Relaxed crystal structures

Cu2ZnGeTe4 (I-42m), relaxed in HSE06:
{"group": "I-42m", "cell": {"a": 6.043, "c": 12.042}, "sites": [["Cu", "4d", 0, 0.5, 0.25], ["Zn", "2a", 0, 0, 0], ["Ge", "2b", 0, 0, 0.5], ["Te", "8i", 0.2456, 0.2456, 0.3695]]}
